Relaxed surfaces of Ti4GaN2 (Cmcm)

Miller indices refer to the conventional cell with roughly a = 3.1 Å, b = 10.4 Å, c = 10.8 Å. A slab's termination, or an adsorbate's site, needn't be the most stable one. Unless it was free, the lattice is the bulk crystal's, which may come from another functional.

A (130) slab with O added as an adsorbate (Ga8N16OTi32), relaxed in RPBE with the first 32 atoms held:
57
Lattice="7.0465 0 0 0 10.8834 0 0 0 23.2437" pbc="T T F"
Ga 6.847 8.163 5.87
Ti 4.857 6.52 6.458
Ti 2.4 8.163 6.464
Ti 4.857 9.805 6.458
N 2.833 6.119 6.657
N 2.833 10.206 6.657
N 5.641 0.696 6.987
N 5.641 4.746 6.987
Ti 0.686 5.524 7.058
Ti 0.686 10.801 7.058
Ga 1.549 2.721 7.286
Ti 3.637 1.116 7.414
Ti 6.021 2.721 7.373
Ti 3.637 4.325 7.414
Ga 4.804 8.163 8.456
Ti 0.352 8.163 8.586
Ti 2.748 6.545 8.739
Ti 2.748 9.78 8.739
N 0.695 6.098 9.012
N 0.695 10.227 9.012
Ti 5.647 0.005 9.226
Ti 5.647 5.437 9.226
N 3.557 0.68 9.437
N 3.557 4.761 9.437
Ti 1.535 1.15 9.726
Ti 3.946 2.721 9.748
Ti 1.535 4.292 9.726
Ga 6.501 2.721 9.913
Ga 2.707 8.163 10.831
Ti 0.627 6.592 11.018
Ti 5.262 8.163 10.996
Ti 0.627 9.733 11.018
N 5.669 6.13 11.335
N 5.669 10.195 11.335
Ti 3.589 0.001 11.51
Ti 3.589 5.44 11.51
N 1.477 0.653 11.72
N 1.477 4.789 11.72
Ti 6.466 1.113 12
Ti 6.466 4.329 12
Ti 1.808 2.721 12.146
Ga 4.405 2.721 12.272
Ga 0.786 8.162 13.285
Ti 5.616 6.612 13.416
Ti 5.616 9.713 13.416
Ti 3.342 8.163 13.452
Ti 1.51 0.077 13.655
Ti 1.51 5.364 13.656
N 3.551 6.019 13.69
N 3.552 10.306 13.69
N 6.414 0.675 14.085
N 6.414 4.767 14.085
Ti 4.4 1.096 14.276
Ti 6.873 2.721 14.276
Ti 4.399 4.346 14.276
O 5.041 8.162 14.488
Ga 2.404 2.721 14.874
